Relaxed structures from a DFT study of these cases:
- the reaction Hf(C2H5)* + F* + C2H6(g) → Hf(C2H5)2* + HF(g) at a top Hf atom (originally bonded to already come out onto the surface, 6.3 Å from its site, and has 6 F) on fluorinated monoclinic HfO2(-111), with 18.3 F per nm²
- the reaction Hf(C2H5)2* + 2 F* → Hf vacancy + HfF2(C2H5)2(g) at a top Hf atom (originally bonded to already come out onto the surface, 6.3 Å from its site, and has 6 F) on fluorinated monoclinic HfO2(-111), with 18.3 F per nm²
- the reaction Hf* + 4 F* → Hf vacancy + HfF4(g) at a top Hf atom (originally bonded to already come out onto the surface, 6.3 Å from its site, and has 6 F) on fluorinated monoclinic HfO2(-111), with 18.3 F per nm²
- the reaction Hf* + 4 F* + 2 C2H6(g) → Hf vacancy + HfF2(C2H5)2(g) + 2 HF(g) at a top Hf atom (originally bonded to already come out onto the surface, 6.3 Å from its site, and has 6 F) on fluorinated monoclinic HfO2(-111), with 18.3 F per nm²
- the reaction Hf(C2H5)* + F* + Zn(C2H5)2(g) → Hf(C2H5)2* + ZnF(C2H5)(g) at a top Hf atom (originally bonded to already come out onto the surface, 6.3 Å from its site, and has 6 F) on fluorinated monoclinic HfO2(-111), with 18.3 F per nm²
- the reaction Hf* + 4 F* + 2 Zn(C2H5)2(g) → Hf vacancy + HfF2(C2H5)2(g) + 2 ZnF(C2H5)(g) at a top Hf atom (originally bonded to already come out onto the surface, 6.3 Å from its site, and has 6 F) on fluorinated monoclinic HfO2(-111), with 18.3 F per nm²
- a top Hf atom (originally bonded to already come out onto the surface, 6.3 Å from its site, and has 6 F) carrying 1 C2H5 (the surface has 1 F fewer) on fluorinated monoclinic HfO2(-111), with 18.3 F per nm²
- a top Hf atom (originally bonded to already come out onto the surface, 6.3 Å from its site, and has 6 F) carrying 2 C2H5 (the surface has 2 F fewer) on fluorinated monoclinic HfO2(-111), with 18.3 F per nm²

They can include metastable forms and reference structures, such as a clean host or a free molecule. Learned potentials proposed many of the starting structures, and made any amorphous part.

A slab (C4F46H10Hf36O48), relaxed in r2SCAN+rVV10 with the first 48 atoms held:
144
Lattice="11.8704 0 0 -4.9449 11.0328 0 0 0 30" pbc="T T F"
F 9.338 1.95 6.002
F 3.736 5.632 6
F -1.868 9.308 6
F 6.496 1.331 6.55
F 0.893 5.012 6.549
F 7.156 8.689 6.55
F 2.478 2.904 6.79
F 8.741 6.584 6.793
F 3.136 10.257 6.793
F -0.059 2.375 6.91
F 6.208 6.051 6.912
F 0.603 9.726 6.913
F 7.902 3.656 7.112
F 2.297 7.333 7.113
F -3.308 11.009 7.113
F 10.588 0.273 7.436
F 4.982 3.952 7.436
F -0.624 7.63 7.437
O 4.238 0.622 7.831
Hf 9.644 2.478 7.787
O -1.368 4.301 7.831
Hf 4.039 6.155 7.787
O 4.898 7.978 7.832
Hf -1.566 9.832 7.787
Hf 6.326 0.195 8.047
Hf 0.721 3.875 8.045
Hf 6.986 7.552 8.046
Hf 3.796 2.488 8.232
Hf -1.809 6.166 8.234
Hf 4.457 9.844 8.233
F 8.348 0.873 8.5
F 2.743 4.551 8.499
F -2.862 8.229 8.502
Hf 0.484 0.349 8.714
Hf 6.749 4.027 8.713
Hf 1.143 7.705 8.713
F 1.806 2.053 8.871
O 5.873 2.157 8.941
F 8.072 5.729 8.873
O 0.267 5.835 8.941
F 2.467 9.407 8.875
O 6.533 9.512 8.942
O -0.677 2.062 9.205
O 5.588 5.74 9.205
O -0.017 9.419 9.206
O 8.494 3.226 9.455
O 2.889 6.904 9.455
O -2.716 10.583 9.456
O 3.785 2.913 10.188
O -1.787 6.542 10.172
O 4.474 10.28 10.159
O 6.553 0.209 10.47
O 0.978 3.838 10.512
O 7.283 7.575 10.464
O 0.231 0.242 10.776
O 6.469 3.941 10.819
O 0.866 7.611 10.815
Hf 5.444 2.006 11.124
Hf -0.067 5.616 11.105
Hf 6.139 9.327 11.088
O 4.877 7.771 11.19
Hf -0.328 2.226 11.312
Hf 5.976 5.998 11.289
Hf 0.379 9.664 11.303
O 4.179 0.428 11.351
O 9.563 1.693 11.486
Hf 8.514 3.502 11.52
O -1.35 4.042 11.478
O 4.042 5.362 11.539
Hf 2.93 7.149 11.512
Hf -2.694 10.847 11.498
O -1.588 9.064 11.571
Hf 8.319 0.112 11.675
Hf -2.849 7.457 11.667
Hf 2.748 3.807 11.786
O 8.044 5.57 11.961
O 2.431 9.225 11.968
O 1.765 1.874 12.066
O 7.173 1.912 12.312
O 1.668 5.593 12.308
O -3.983 9.294 12.338
O -1.149 6.546 12.599
O 5.116 10.215 12.621
O 4.418 2.884 12.728
O -0.383 1.384 13.289
O 6.02 6.295 13.334
O 0.52 10.022 13.339
O 3.425 7.524 13.513
O 8.515 3.697 13.58
O 8.047 0.053 13.801
O -3.19 7.266 13.815
O -2.438 10.932 13.802
F 0.86 7.493 13.94
O 2.252 3.615 13.959
Hf 7.708 5.446 14.116
Hf 2.292 9.152 14.112
Hf 1.36 1.725 14.189
F -0.02 4.977 14.266
Hf 10.236 0.055 14.446
F 6.243 3.807 14.383
Hf 7.595 2.048 14.465
F 6.333 8.673 14.492
Hf -3.463 9.166 14.512
F 5.498 1.387 14.579
Hf -1.133 6.816 14.554
Hf 4.245 3.367 14.768
O -1.443 8.787 14.843
O 9.506 1.772 14.946
O 3.934 5.324 14.894
Hf 1.853 5.63 14.878
Hf 4.88 7.141 14.991
Hf -0.618 10.664 14.957
F -4.552 10.889 15.113
F 4.13 9.344 15.199
F 3.184 1.639 15.371
F -2.459 5.562 15.428
F 0.433 2.35 15.745
F 6.652 6.083 15.715
F 2.599 7.401 15.732
F 1.141 9.738 15.71
F 0.207 6.543 16.057
F 7.387 1.032 16.216
F 8.02 3.343 16.192
F -3.678 8.671 16.329
F 1.93 4.574 16.438
F 4.946 3.161 16.527
F 10.299 0.196 16.631
F -1.079 10.644 16.794
F 4.944 7.485 16.851
Hf 9.308 1.947 17.123
H -0.861 4.083 17.222
C -1.37 3.527 18.022
H 8.856 4.942 18.32
H 2.014 10.643 18.264
H 3.621 9.969 18.515
H -0.556 3.079 18.612
C 8.425 1.076 18.903
C 9.667 4.482 18.892
C 2.9 10.696 18.898
H 7.676 1.806 19.251
H -1.6 5.297 19.301
H 9.258 1.159 19.626
H 9.212 3.964 19.74
H 2.606 10.365 19.897

A slab (C4F46H10Hf36O48), relaxed in r2SCAN+rVV10 with the first 48 atoms held:
144
Lattice="11.8704 0 0 -4.9449 11.0328 0 0 0 30" pbc="T T F"
F 9.338 1.95 6.002
F 3.736 5.632 6
F -1.868 9.308 6
F 6.496 1.331 6.55
F 0.893 5.012 6.549
F 7.156 8.689 6.55
F 2.478 2.904 6.79
F 8.741 6.584 6.793
F 3.136 10.257 6.793
F -0.059 2.375 6.91
F 6.208 6.051 6.912
F 0.603 9.726 6.913
F 7.902 3.656 7.112
F 2.297 7.333 7.113
F -3.308 11.009 7.113
F 10.588 0.273 7.436
F 4.982 3.952 7.436
F -0.624 7.63 7.437
O 4.238 0.622 7.831
Hf 9.644 2.478 7.787
O -1.368 4.301 7.831
Hf 4.039 6.155 7.787
O 4.898 7.978 7.832
Hf -1.566 9.832 7.787
Hf 6.326 0.195 8.047
Hf 0.721 3.875 8.045
Hf 6.986 7.552 8.046
Hf 3.796 2.488 8.232
Hf -1.809 6.166 8.234
Hf 4.457 9.844 8.233
F 8.348 0.873 8.5
F 2.743 4.551 8.499
F -2.862 8.229 8.502
Hf 0.484 0.349 8.714
Hf 6.749 4.027 8.713
Hf 1.143 7.705 8.713
F 1.806 2.053 8.871
O 5.873 2.157 8.941
F 8.072 5.729 8.873
O 0.267 5.835 8.941
F 2.467 9.407 8.875
O 6.533 9.512 8.942
O -0.677 2.062 9.205
O 5.588 5.74 9.205
O -0.017 9.419 9.206
O 8.494 3.226 9.455
O 2.889 6.904 9.455
O -2.716 10.583 9.456
O 3.785 2.912 10.188
O -1.787 6.543 10.172
O 4.474 10.279 10.159
O 6.553 0.209 10.469
O 0.978 3.839 10.513
O 7.283 7.576 10.465
O 0.231 0.242 10.777
O 6.469 3.94 10.819
O 0.866 7.611 10.816
Hf 5.444 2.006 11.124
Hf -0.067 5.616 11.106
Hf 6.139 9.328 11.09
O 4.877 7.771 11.191
Hf -0.328 2.227 11.312
Hf 5.975 5.998 11.288
Hf 0.38 9.664 11.304
O 4.179 0.428 11.353
O 9.563 1.693 11.486
Hf 8.514 3.502 11.519
O -1.35 4.042 11.478
O 4.041 5.362 11.536
Hf 2.931 7.15 11.512
Hf -2.693 10.846 11.497
O -1.587 9.064 11.571
Hf 8.319 0.112 11.676
Hf -2.85 7.457 11.667
Hf 2.749 3.806 11.786
O 8.044 5.57 11.959
O 2.431 9.225 11.969
O 1.766 1.873 12.064
O 7.173 1.911 12.312
O 1.668 5.594 12.31
O -3.983 9.294 12.338
O -1.149 6.546 12.599
O 5.118 10.219 12.623
O 4.418 2.883 12.728
O -0.383 1.388 13.29
O 6.018 6.29 13.333
O 0.52 10.021 13.341
O 3.427 7.526 13.512
O 8.511 3.697 13.578
O 8.046 0.052 13.802
O -3.191 7.265 13.814
O -2.439 10.93 13.804
F 0.859 7.492 13.939
O 2.251 3.614 13.957
Hf 7.707 5.446 14.114
Hf 2.292 9.152 14.113
Hf 1.362 1.723 14.187
F -0.022 4.975 14.267
Hf 10.232 0.064 14.449
F 6.241 3.806 14.386
Hf 7.592 2.047 14.464
F 6.335 8.663 14.49
Hf -3.466 9.164 14.513
F 5.497 1.385 14.582
Hf -1.134 6.816 14.554
Hf 4.243 3.367 14.768
O -1.445 8.786 14.846
O 9.502 1.781 14.942
O 3.932 5.324 14.892
Hf 1.852 5.63 14.874
Hf 4.88 7.141 14.99
Hf -0.618 10.662 14.959
F -4.56 10.883 15.113
F 4.134 9.346 15.2
F 3.184 1.639 15.37
F -2.46 5.56 15.426
F 0.441 2.342 15.747
F 6.651 6.082 15.714
F 2.596 7.402 15.729
F 1.14 9.737 15.712
F 0.205 6.542 16.057
F 7.392 1.025 16.213
F 8.014 3.349 16.19
F -3.678 8.664 16.33
F 1.929 4.575 16.435
F 4.939 3.162 16.53
F 10.29 0.219 16.64
F -1.078 10.65 16.796
F 4.938 7.477 16.851
Hf 9.298 1.968 17.133
H -0.814 4.012 17.136
C -1.336 3.542 17.983
H 9.019 5.094 18.266
H 6.261 1.765 18.453
H -0.531 3.066 18.566
C -2.044 4.611 18.825
H 8.097 0.134 18.871
C 8.32 1.205 18.91
H 7.207 3.102 19.09
H -1.36 5.401 19.147
C 7.042 2.021 19.17
H 9.043 1.35 19.729
H 9.381 4.185 19.727
H 6.642 1.845 20.172

A slab (C4F46H10Hf36O48), relaxed in r2SCAN+rVV10 with the first 48 atoms held:
144
Lattice="11.8704 0 0 -4.9449 11.0328 0 0 0 30" pbc="T T F"
F 9.338 1.95 6.002
F 3.736 5.632 6
F -1.868 9.308 6
F 6.496 1.331 6.55
F 0.893 5.012 6.549
F 7.156 8.689 6.55
F 2.478 2.904 6.79
F 8.741 6.584 6.793
F 3.136 10.257 6.793
F -0.059 2.375 6.91
F 6.208 6.051 6.912
F 0.603 9.726 6.913
F 7.902 3.656 7.112
F 2.297 7.333 7.113
F -3.308 11.009 7.113
F 10.588 0.273 7.436
F 4.982 3.952 7.436
F -0.624 7.63 7.437
O 4.238 0.622 7.831
Hf 9.644 2.478 7.787
O -1.368 4.301 7.831
Hf 4.039 6.155 7.787
O 4.898 7.978 7.832
Hf -1.566 9.832 7.787
Hf 6.326 0.195 8.047
Hf 0.721 3.875 8.045
Hf 6.986 7.552 8.046
Hf 3.796 2.488 8.232
Hf -1.809 6.166 8.234
Hf 4.457 9.844 8.233
F 8.348 0.873 8.5
F 2.743 4.551 8.499
F -2.862 8.229 8.502
Hf 0.484 0.349 8.714
Hf 6.749 4.027 8.713
Hf 1.143 7.705 8.713
F 1.806 2.053 8.871
O 5.873 2.157 8.941
F 8.072 5.729 8.873
O 0.267 5.835 8.941
F 2.467 9.407 8.875
O 6.533 9.512 8.942
O -0.677 2.062 9.205
O 5.588 5.74 9.205
O -0.017 9.419 9.206
O 8.494 3.226 9.455
O 2.889 6.904 9.455
O -2.716 10.583 9.456
O 3.812 2.903 10.195
O -1.77 6.62 10.159
O 4.467 10.263 10.168
O 6.6 0.198 10.494
O 1.023 3.874 10.527
O 7.264 7.567 10.463
O 0.222 0.266 10.811
O 6.487 3.931 10.831
O 0.873 7.605 10.82
Hf 5.494 1.993 11.14
Hf -0.094 5.642 11.12
Hf 6.15 9.331 11.074
O -1.412 4.108 11.223
O 4.213 0.422 11.311
Hf -0.279 2.319 11.301
Hf 5.98 5.994 11.286
O 4.872 7.772 11.252
Hf 0.388 9.664 11.312
O 9.613 1.684 11.538
Hf 8.544 3.485 11.517
O 4.037 5.355 11.536
Hf 2.93 7.143 11.504
Hf -2.669 10.863 11.488
O -1.567 9.064 11.605
Hf 8.354 0.102 11.717
Hf -2.832 7.461 11.679
Hf 2.785 3.774 11.779
O 1.845 1.812 12.033
O 8.036 5.578 11.97
O 2.422 9.186 12.018
O -3.977 9.284 12.291
O 7.214 1.865 12.371
O 1.664 5.587 12.356
O -1.203 6.501 12.629
O 5.127 10.186 12.644
O 4.508 2.873 12.746
O -0.208 2.635 13.252
O 6 6.266 13.349
O 0.461 10.017 13.363
O 8.56 3.693 13.581
O 3.313 7.385 13.597
O -2.433 10.99 13.774
O 3.05 10.954 13.849
O 2.367 3.637 13.933
O -3.248 7.329 13.862
F 0.748 7.488 13.941
Hf 7.725 5.448 14.08
F 0.118 0.053 14.155
Hf 1.283 1.897 14.151
Hf 2.141 9.076 14.154
Hf -3.502 9.311 14.407
Hf 7.751 1.998 14.532
F -0.014 5.125 14.452
F 6.369 3.778 14.585
Hf 1.954 5.681 14.644
Hf -1.214 6.876 14.647
F 6.264 8.731 14.641
Hf 5.031 10.717 14.599
F 5.606 1.378 14.711
O 9.719 1.602 14.692
Hf 4.332 3.32 14.802
O 4.012 5.273 14.944
O -1.556 8.869 14.897
Hf 4.889 7.054 15.031
Hf -0.674 10.712 15.001
F 3.177 1.672 15.347
F 9.34 5.56 15.442
F 3.938 9.147 15.373
F 6.724 6.175 15.712
F 1.085 9.757 15.742
F 2.382 7.344 15.773
F 0.321 2.017 15.927
F 7.789 0.889 16.202
F 8.438 3.226 16.185
F -3.783 9.788 16.222
F 1.838 4.665 16.257
F -0.174 6.883 16.266
F 10.61 0.017 16.497
F 4.908 3.136 16.607
Hf 10.094 2.158 16.821
H -0.496 4.535 16.869
F 4.854 7.297 16.902
F -0.988 10.777 16.855
C -0.858 3.915 17.696
H 9.155 4.991 18.149
H 0.06 3.613 18.218
H 8.864 0.437 18.561
C -1.757 4.748 18.617
C 9.448 1.349 18.721
H -1.283 5.697 18.886
H 11.406 0.446 19.117
H 8.77 2.079 19.186
H 9.89 4.22 19.547
C 10.661 1.074 19.618
H -0.711 1.997 19.922
H 10.378 0.543 20.531

A slab (C4F46H10Hf36O48), relaxed in r2SCAN+rVV10 with the first 48 atoms held:
144
Lattice="11.8704 0 0 -4.9449 11.0328 0 0 0 30" pbc="T T F"
F 9.338 1.95 6.002
F 3.736 5.632 6
F -1.868 9.308 6
F 6.496 1.331 6.55
F 0.893 5.012 6.549
F 7.156 8.689 6.55
F 2.478 2.904 6.79
F 8.741 6.584 6.793
F 3.136 10.257 6.793
F -0.059 2.375 6.91
F 6.208 6.051 6.912
F 0.603 9.726 6.913
F 7.902 3.656 7.112
F 2.297 7.333 7.113
F -3.308 11.009 7.113
F 10.588 0.273 7.436
F 4.982 3.952 7.436
F -0.624 7.63 7.437
O 4.238 0.622 7.831
Hf 9.644 2.478 7.787
O -1.368 4.301 7.831
Hf 4.039 6.155 7.787
O 4.898 7.978 7.832
Hf -1.566 9.832 7.787
Hf 6.326 0.195 8.047
Hf 0.721 3.875 8.045
Hf 6.986 7.552 8.046
Hf 3.796 2.488 8.232
Hf -1.809 6.166 8.234
Hf 4.457 9.844 8.233
F 8.348 0.873 8.5
F 2.743 4.551 8.499
F -2.862 8.229 8.502
Hf 0.484 0.349 8.714
Hf 6.749 4.027 8.713
Hf 1.143 7.705 8.713
F 1.806 2.053 8.871
O 5.873 2.157 8.941
F 8.072 5.729 8.873
O 0.267 5.835 8.941
F 2.467 9.407 8.875
O 6.533 9.512 8.942
O -0.677 2.062 9.205
O 5.588 5.74 9.205
O -0.017 9.419 9.206
O 8.494 3.226 9.455
O 2.889 6.904 9.455
O -2.716 10.583 9.456
O 3.805 2.904 10.198
O -1.771 6.606 10.161
O 4.47 10.269 10.164
O 6.589 0.21 10.481
O 1.022 3.866 10.534
O 7.268 7.566 10.455
O 0.225 0.263 10.81
O 6.484 3.931 10.83
O 0.868 7.6 10.819
Hf 5.483 1.997 11.136
Hf -0.072 5.634 11.113
Hf 6.145 9.329 11.073
O 4.877 7.769 11.231
O 4.208 0.421 11.322
Hf -0.283 2.311 11.304
O -1.403 4.11 11.261
Hf 5.974 5.991 11.29
Hf 0.383 9.666 11.298
O 9.604 1.69 11.52
Hf 8.541 3.489 11.521
O 4.038 5.353 11.53
Hf 2.931 7.139 11.516
Hf -2.672 10.851 11.489
O -1.575 9.055 11.592
Hf 8.35 0.114 11.699
Hf -2.849 7.458 11.663
Hf 2.779 3.783 11.8
O 1.852 1.8 12.048
O 8.032 5.579 11.974
O 2.41 9.205 11.977
O -3.985 9.271 12.3
O 7.206 1.872 12.365
O 1.675 5.585 12.358
O -1.19 6.525 12.619
O 5.13 10.203 12.635
O 4.491 2.88 12.75
O -0.246 2.52 13.263
O 5.981 6.238 13.359
O 0.45 9.992 13.353
O 8.551 3.695 13.591
O 3.393 7.496 13.555
O -2.425 10.932 13.793
O 3.047 10.961 13.827
O -3.237 7.301 13.85
F 0.808 7.461 13.924
O 2.321 3.609 13.956
Hf 7.707 5.441 14.096
Hf 2.167 9.089 14.104
Hf 1.278 1.848 14.152
F -4.814 11.029 14.206
F -0.069 4.996 14.309
Hf -3.502 9.26 14.426
Hf 7.731 1.991 14.53
F 6.349 3.753 14.59
Hf -1.178 6.833 14.582
F 6.24 8.699 14.634
Hf 5.03 10.694 14.596
F 5.574 1.349 14.678
O 9.691 1.577 14.725
Hf 4.306 3.298 14.801
Hf 1.835 5.588 14.815
O 3.943 5.245 14.941
O -1.531 8.796 14.937
Hf 4.829 7.03 15.048
Hf -0.664 10.67 15.002
F 3.171 1.636 15.349
F 3.896 9.197 15.413
F -2.498 5.582 15.455
F 6.693 6.125 15.722
F 1.083 9.67 15.725
F 2.57 7.232 15.789
F 0.316 1.998 15.933
F 0.168 6.591 16.059
F 7.666 0.907 16.195
F 8.443 3.218 16.193
F 1.815 4.468 16.345
F -3.78 9.687 16.251
F 10.609 0.008 16.501
F 4.893 3.121 16.605
Hf 10.088 2.134 16.829
F 4.928 7.385 16.905
F -0.966 10.744 16.86
H -0.487 4.545 17.02
C -0.887 3.865 17.776
H -1.742 4.392 18.229
H 1.006 2.983 18.423
H 8.869 0.341 18.473
C 9.375 1.287 18.695
C 0.185 3.575 18.834
H 7.593 2.534 18.919
H 0.629 4.493 19.228
H 10.272 1.02 19.275
C 8.457 2.21 19.505
H -0.229 3.025 19.681
H 8.978 3.107 19.845
H 8.065 1.709 20.394

A slab (C4F46H10Hf36O48), relaxed in r2SCAN+rVV10 with the first 48 atoms held:
144
Lattice="11.8704 0 0 -4.9449 11.0328 0 0 0 30" pbc="T T F"
F 9.338 1.95 6.002
F 3.736 5.632 6
F -1.868 9.308 6
F 6.496 1.331 6.55
F 0.893 5.012 6.549
F 7.156 8.689 6.55
F 2.478 2.904 6.79
F 8.741 6.584 6.793
F 3.136 10.257 6.793
F -0.059 2.375 6.91
F 6.208 6.051 6.912
F 0.603 9.726 6.913
F 7.902 3.656 7.112
F 2.297 7.333 7.113
F -3.308 11.009 7.113
F 10.588 0.273 7.436
F 4.982 3.952 7.436
F -0.624 7.63 7.437
O 4.238 0.622 7.831
Hf 9.644 2.478 7.787
O -1.368 4.301 7.831
Hf 4.039 6.155 7.787
O 4.898 7.978 7.832
Hf -1.566 9.832 7.787
Hf 6.326 0.195 8.047
Hf 0.721 3.875 8.045
Hf 6.986 7.552 8.046
Hf 3.796 2.488 8.232
Hf -1.809 6.166 8.234
Hf 4.457 9.844 8.233
F 8.348 0.873 8.5
F 2.743 4.551 8.499
F -2.862 8.229 8.502
Hf 0.484 0.349 8.714
Hf 6.749 4.027 8.713
Hf 1.143 7.705 8.713
F 1.806 2.053 8.871
O 5.873 2.157 8.941
F 8.072 5.729 8.873
O 0.267 5.835 8.941
F 2.467 9.407 8.875
O 6.533 9.512 8.942
O -0.677 2.062 9.205
O 5.588 5.74 9.205
O -0.017 9.419 9.206
O 8.494 3.226 9.455
O 2.889 6.904 9.455
O -2.716 10.583 9.456
O 3.783 2.907 10.195
O -1.789 6.577 10.17
O 4.48 10.294 10.165
O 6.582 0.202 10.482
O 0.998 3.837 10.499
O 7.28 7.558 10.478
O 0.224 0.266 10.799
O 6.479 3.939 10.815
O 0.871 7.624 10.813
Hf 5.459 2.005 11.122
Hf -0.067 5.639 11.105
Hf 6.138 9.32 11.081
Hf -0.272 2.306 11.244
O 4.875 7.769 11.199
O 4.195 0.419 11.31
O -1.376 4.086 11.312
Hf 5.973 5.989 11.292
Hf 0.383 9.668 11.288
Hf 8.542 3.494 11.517
O 4.049 5.348 11.548
Hf 2.926 7.127 11.511
Hf -2.672 10.852 11.487
O 9.65 1.693 11.578
O -1.584 9.052 11.564
Hf 8.358 0.123 11.712
Hf -2.842 7.447 11.698
Hf 2.77 3.797 11.839
O 8.017 5.537 12.006
O 2.44 9.226 11.977
O 1.752 1.828 12.083
O 1.668 5.587 12.234
O 7.223 1.903 12.282
O -3.97 9.277 12.292
O -1.156 6.538 12.637
O 5.127 10.206 12.64
O 4.451 2.842 12.722
F -0.263 2.528 13.328
O 0.472 9.952 13.338
O 5.954 6.28 13.355
O 3.428 7.503 13.532
O 8.708 3.647 13.61
O -2.323 10.909 13.746
O -3.242 7.304 13.846
O 8.051 0.027 13.885
O 2.344 3.668 14.016
Hf 7.661 5.361 14.111
F 0.868 7.447 14.055
Hf 2.215 9.105 14.069
Hf 1.424 1.713 14.238
O 0.237 0.032 14.341
F 0.001 5.004 14.33
Hf 7.686 2.095 14.448
Hf -3.522 9.289 14.387
O 6.423 3.759 14.527
F 6.224 8.685 14.457
F 5.647 1.284 14.637
Hf -1.179 6.824 14.607
Hf 5.215 10.721 14.609
Hf 4.473 3.356 14.806
F 9.752 1.617 14.87
O -1.524 8.796 14.923
Hf 4.839 7.053 14.98
Hf -0.612 10.649 14.989
O 3.97 5.27 15.097
Hf 1.827 5.477 15.137
F 3.292 1.603 15.247
F 3.94 9.198 15.291
F 9.365 5.493 15.399
F 6.691 6.191 15.721
F 1.175 9.761 15.725
F 0.678 2.256 15.89
F 2.674 7.223 15.868
F 0.137 6.525 16.151
F 7.643 1.883 16.332
F -3.969 9.115 16.308
F 5.67 10.437 16.546
F 4.797 3.037 16.648
F 1.856 4.513 16.72
F 5.251 7.813 16.824
F -1.113 10.666 16.818
H -2.536 7.212 17.141
H 1.388 0.197 18.121
H 11.067 1.481 18.09
Hf 6.553 9.105 18.133
C -2.462 7.509 18.194
H -1.933 8.464 18.219
H -1.829 6.764 18.684
H 7.508 6.628 18.765
C 8.012 7.606 18.809
C -4.385 10.965 18.796
C -0.348 1.145 19.025
H 0.197 1.999 19.437
F 5.271 8.933 19.499
H 10.711 0.911 19.719
H -3.897 10.68 19.743
H 8.1 7.82 19.886

A slab (C4F46H10Hf36O48), relaxed in r2SCAN+rVV10 with the first 48 atoms held:
144
Lattice="11.8704 0 0 -4.9449 11.0328 0 0 0 30" pbc="T T F"
F 9.338 1.95 6.002
F 3.736 5.632 6
F -1.868 9.308 6
F 6.496 1.331 6.55
F 0.893 5.012 6.549
F 7.156 8.689 6.55
F 2.478 2.904 6.79
F 8.741 6.584 6.793
F 3.136 10.257 6.793
F -0.059 2.375 6.91
F 6.208 6.051 6.912
F 0.603 9.726 6.913
F 7.902 3.656 7.112
F 2.297 7.333 7.113
F -3.308 11.009 7.113
F 10.588 0.273 7.436
F 4.982 3.952 7.436
F -0.624 7.63 7.437
O 4.238 0.622 7.831
Hf 9.644 2.478 7.787
O -1.368 4.301 7.831
Hf 4.039 6.155 7.787
O 4.898 7.978 7.832
Hf -1.566 9.832 7.787
Hf 6.326 0.195 8.047
Hf 0.721 3.875 8.045
Hf 6.986 7.552 8.046
Hf 3.796 2.488 8.232
Hf -1.809 6.166 8.234
Hf 4.457 9.844 8.233
F 8.348 0.873 8.5
F 2.743 4.551 8.499
F -2.862 8.229 8.502
Hf 0.484 0.349 8.714
Hf 6.749 4.027 8.713
Hf 1.143 7.705 8.713
F 1.806 2.053 8.871
O 5.873 2.157 8.941
F 8.072 5.729 8.873
O 0.267 5.835 8.941
F 2.467 9.407 8.875
O 6.533 9.512 8.942
O -0.677 2.062 9.205
O 5.588 5.74 9.205
O -0.017 9.419 9.206
O 8.494 3.226 9.455
O 2.889 6.904 9.455
O -2.716 10.583 9.456
O 3.802 2.9 10.185
O -1.783 6.604 10.163
O 4.472 10.294 10.169
O 6.605 0.183 10.507
O 1.013 3.871 10.504
O 7.255 7.554 10.479
O 0.216 0.275 10.795
O 6.481 3.938 10.819
O 0.886 7.622 10.82
Hf 5.49 1.986 11.126
Hf -0.106 5.653 11.106
Hf 6.137 9.337 11.1
Hf -0.267 2.311 11.241
O 4.857 7.771 11.243
O 4.202 0.419 11.283
O -1.386 4.089 11.252
Hf 5.982 5.99 11.292
Hf 0.391 9.674 11.309
Hf 8.544 3.496 11.518
Hf 2.935 7.15 11.491
Hf -2.675 10.861 11.491
O 9.673 1.692 11.615
O 4.027 5.359 11.554
O -1.565 9.061 11.585
Hf -2.849 7.472 11.704
Hf 8.39 0.103 11.759
Hf 2.797 3.758 11.788
O 8.032 5.548 11.984
O 2.467 9.195 12.046
O 1.751 1.841 12.051
O 7.243 1.895 12.297
O 1.638 5.591 12.324
O -3.965 9.295 12.26
O -1.195 6.511 12.627
O 4.476 2.833 12.704
O 5.107 10.158 12.654
F -0.191 2.721 13.301
O 5.993 6.304 13.331
O 0.509 10.045 13.342
O 8.711 3.68 13.592
O 3.231 7.307 13.637
O -2.331 10.987 13.728
O 2.403 3.701 13.933
O -3.243 7.352 13.853
O 8.058 0.024 13.955
F 0.734 7.529 13.99
Hf 7.683 5.387 14.095
Hf 2.18 9.128 14.142
O 0.208 0.132 14.246
Hf 1.411 1.768 14.234
Hf -3.515 9.371 14.425
Hf 7.702 2.122 14.461
O 6.442 3.802 14.548
F 0.009 5.198 14.489
Hf 2.019 5.691 14.501
Hf -1.258 6.893 14.626
F 6.3 8.731 14.578
F 5.658 1.353 14.668
Hf 5.225 10.783 14.687
F 9.773 1.704 14.756
Hf 4.494 3.396 14.805
O -1.511 8.881 14.861
O 4.003 5.323 15.041
Hf 4.947 7.09 15.026
Hf -0.63 10.723 14.984
F 3.287 1.667 15.237
F 4.02 9.082 15.194
F 9.321 5.534 15.429
F 6.761 6.291 15.712
F 1.155 9.852 15.738
F 0.745 2.372 15.891
F 2.243 7.432 15.861
F 7.702 1.926 16.341
F -3.736 9.518 16.294
F 1.664 5.128 16.387
F -0.307 6.923 16.397
F 5.492 10.659 16.548
F 4.759 3.117 16.656
F -1.019 10.762 16.828
F 4.785 7.292 16.898
H 3.013 9.969 17.388
Hf 1.344 6.719 17.947
H 3.736 5.416 18.261
C 3.023 9.575 18.405
H 3.952 9.016 18.52
H 0.871 9.296 18.508
C 1.793 8.715 18.68
C 2.872 5.52 18.932
H 2.449 4.507 19.012
F -0.085 6.358 19.108
H 3.076 10.443 19.067
H 1.749 8.469 19.758
H 3.837 6.976 20.244
C 3.329 6.012 20.312
H 4.024 5.313 20.784
H 2.485 6.136 20.996
